Relaxed crystal structures

ZnScInSe4 (I4/mcm), relaxed in r2SCAN+rVV10:
{"group": "I4/mcm", "cell": {"a": 6.963, "c": 13.556}, "sites": [["Zn", "4b", 0, 0.5, 0.25], ["Sc", "4a", 0, 0, 0.25], ["In", "4d", 0, 0.5, 0], ["Se", "16l", 0.1941, 0.6941, 0.1393]]}

ZnScInSe4 (Imma), relaxed in r2SCAN+rVV10:
{"group": "Imma", "cell": {"a": 7.827, "b": 7.74, "c": 11.129}, "sites": [["Zn", "4e", 0, 0.25, 0.1225], ["Sc", "4b", 0, 0, 0.5], ["In", "4d", 0.25, 0.25, 0.75], ["Se", "8h", 0, 0.5052, 0.2566], ["Se", "8i", 0.2603, 0.25, 0.9992]]}

ZnScInSe4 (R3m), relaxed in r2SCAN+rVV10:
{"group": "R3m", "cell": {"a": 3.996, "c": 38.707}, "sites": [["Zn", "3a", 0, 0, 0.3995], ["Sc", "3a", 0, 0, 0.1689], ["In", "3a", 0, 0, 0.9415], ["Se", "3a", 0, 0, 0.0488], ["Se", "3a", 0, 0, 0.4678], ["Se", "3a", 0, 0, 0.8753], ["Se", "3a", 0, 0, 0.3057]]}

ZnScInSe4 (P21/m), relaxed in r2SCAN+rVV10:
{"group": "P2_1/m", "cell": {"a": 6.902, "b": 3.985, "c": 13.332, "beta": 99.73}, "sites": [["Sc", "2e", 0.2418, 0.25, -0.0015], ["Zn", "2e", 0.0097, 0.25, 0.3008], ["In", "2e", 0.5242, 0.75, 0.3083], ["Se", "2e", 0.9536, 0.25, 0.1118], ["Se", "2e", 0.4515, 0.75, 0.1074], ["Se", "2e", 0.3576, 0.25, 0.3809], ["Se", "2e", 0.8915, 0.75, 0.3744]]}

ZnScInSe4 (P21/c), relaxed in r2SCAN+rVV10:
{"group": "P2_1/a", "cell": {"a": 6.898, "b": 7.973, "c": 13.341, "beta": 99.95}, "sites": [["Sc", "4e", 0.2445, 0.1249, 0.0018], ["Zn", "4e", 0.0183, 0.1307, 0.2992], ["In", "4e", 0.017, 0.6174, 0.3097], ["Se", "4e", 0.9507, 0.125, 0.1108], ["Se", "4e", 0.9557, 0.6249, 0.1085], ["Se", "4e", 0.3627, 0.1406, 0.3752], ["Se", "4e", 0.3887, 0.6116, 0.3798]]}

ZnScInSe4 (P21/c), relaxed in r2SCAN+rVV10:
{"group": "P2_1/a", "cell": {"a": 6.898, "b": 7.975, "c": 13.124, "beta": 89.99}, "sites": [["Sc", "4e", 0.2443, 0.1249, 0.0017], ["Zn", "4e", 0.914, 0.131, 0.2991], ["In", "4e", 0.9201, 0.6173, 0.3098], ["Se", "4e", 0.9141, 0.1251, 0.1109], ["Se", "4e", 0.9188, 0.6248, 0.1087], ["Se", "4e", 0.5953, 0.141, 0.3756], ["Se", "4e", 0.5713, 0.6112, 0.3793]]}

ZnScInSe4 (C2/c), relaxed in r2SCAN+rVV10:
{"group": "C2/c", "cell": {"a": 13.434, "b": 15.911, "c": 6.954, "beta": 108.44}, "sites": [["Sc", "4e", 0, 0.0729, 0.25], ["Sc", "4e", 0, 0.8036, 0.25], ["In", "8f", 0.3099, 0.067, 0.1311], ["Zn", "8f", 0.3215, 0.1845, 0.6391], ["Se", "8f", 0.1062, 0.0618, 0.9794], ["Se", "8f", 0.125, 0.1852, 0.502], ["Se", "8f", 0.1224, 0.3026, 0.9997], ["Se", "8f", 0.1069, 0.4361, 0.4805]]}

ZnScInSe4 (C2/c), relaxed in r2SCAN+rVV10:
{"group": "C2/c", "cell": {"a": 26.251, "b": 7.973, "c": 6.896, "beta": 89.94}, "sites": [["Sc", "8f", 0.2509, 0.3748, 0.2445], ["Zn", "8f", 0.3994, 0.3814, 0.9133], ["In", "8f", 0.405, 0.8669, 0.9197], ["Se", "8f", 0.3054, 0.3749, 0.9141], ["Se", "8f", 0.3044, 0.8751, 0.9184], ["Se", "8f", 0.4376, 0.3913, 0.5948], ["Se", "8f", 0.44, 0.8611, 0.5704]]}

ZnScInSe4 (P21/m), relaxed in r2SCAN+rVV10:
{"group": "P2_1/m", "cell": {"a": 6.902, "b": 3.986, "c": 13.124, "beta": 90.21}, "sites": [["Sc", "2e", 0.242, 0.25, 0.9987], ["Zn", "2e", 0.9238, 0.25, 0.3008], ["In", "2e", 0.411, 0.75, 0.3082], ["Se", "2e", 0.9173, 0.25, 0.112], ["Se", "2e", 0.4179, 0.75, 0.1075], ["Se", "2e", 0.6022, 0.25, 0.3805], ["Se", "2e", 0.066, 0.75, 0.3746]]}

ZnScInSe4 (C2/c), relaxed in r2SCAN+rVV10:
{"group": "C2/c", "cell": {"a": 26.254, "b": 7.977, "c": 6.895, "beta": 89.96}, "sites": [["Sc", "4e", 0, 0.3815, 0.25], ["Sc", "4e", 0, 0.8676, 0.25], ["Zn", "8f", 0.15, 0.3807, 0.9142], ["In", "8f", 0.1544, 0.8674, 0.9198], ["Se", "8f", 0.0558, 0.3748, 0.9181], ["Se", "8f", 0.0539, 0.8756, 0.9144], ["Se", "8f", 0.1877, 0.3903, 0.5948], ["Se", "8f", 0.1897, 0.862, 0.5714]]}
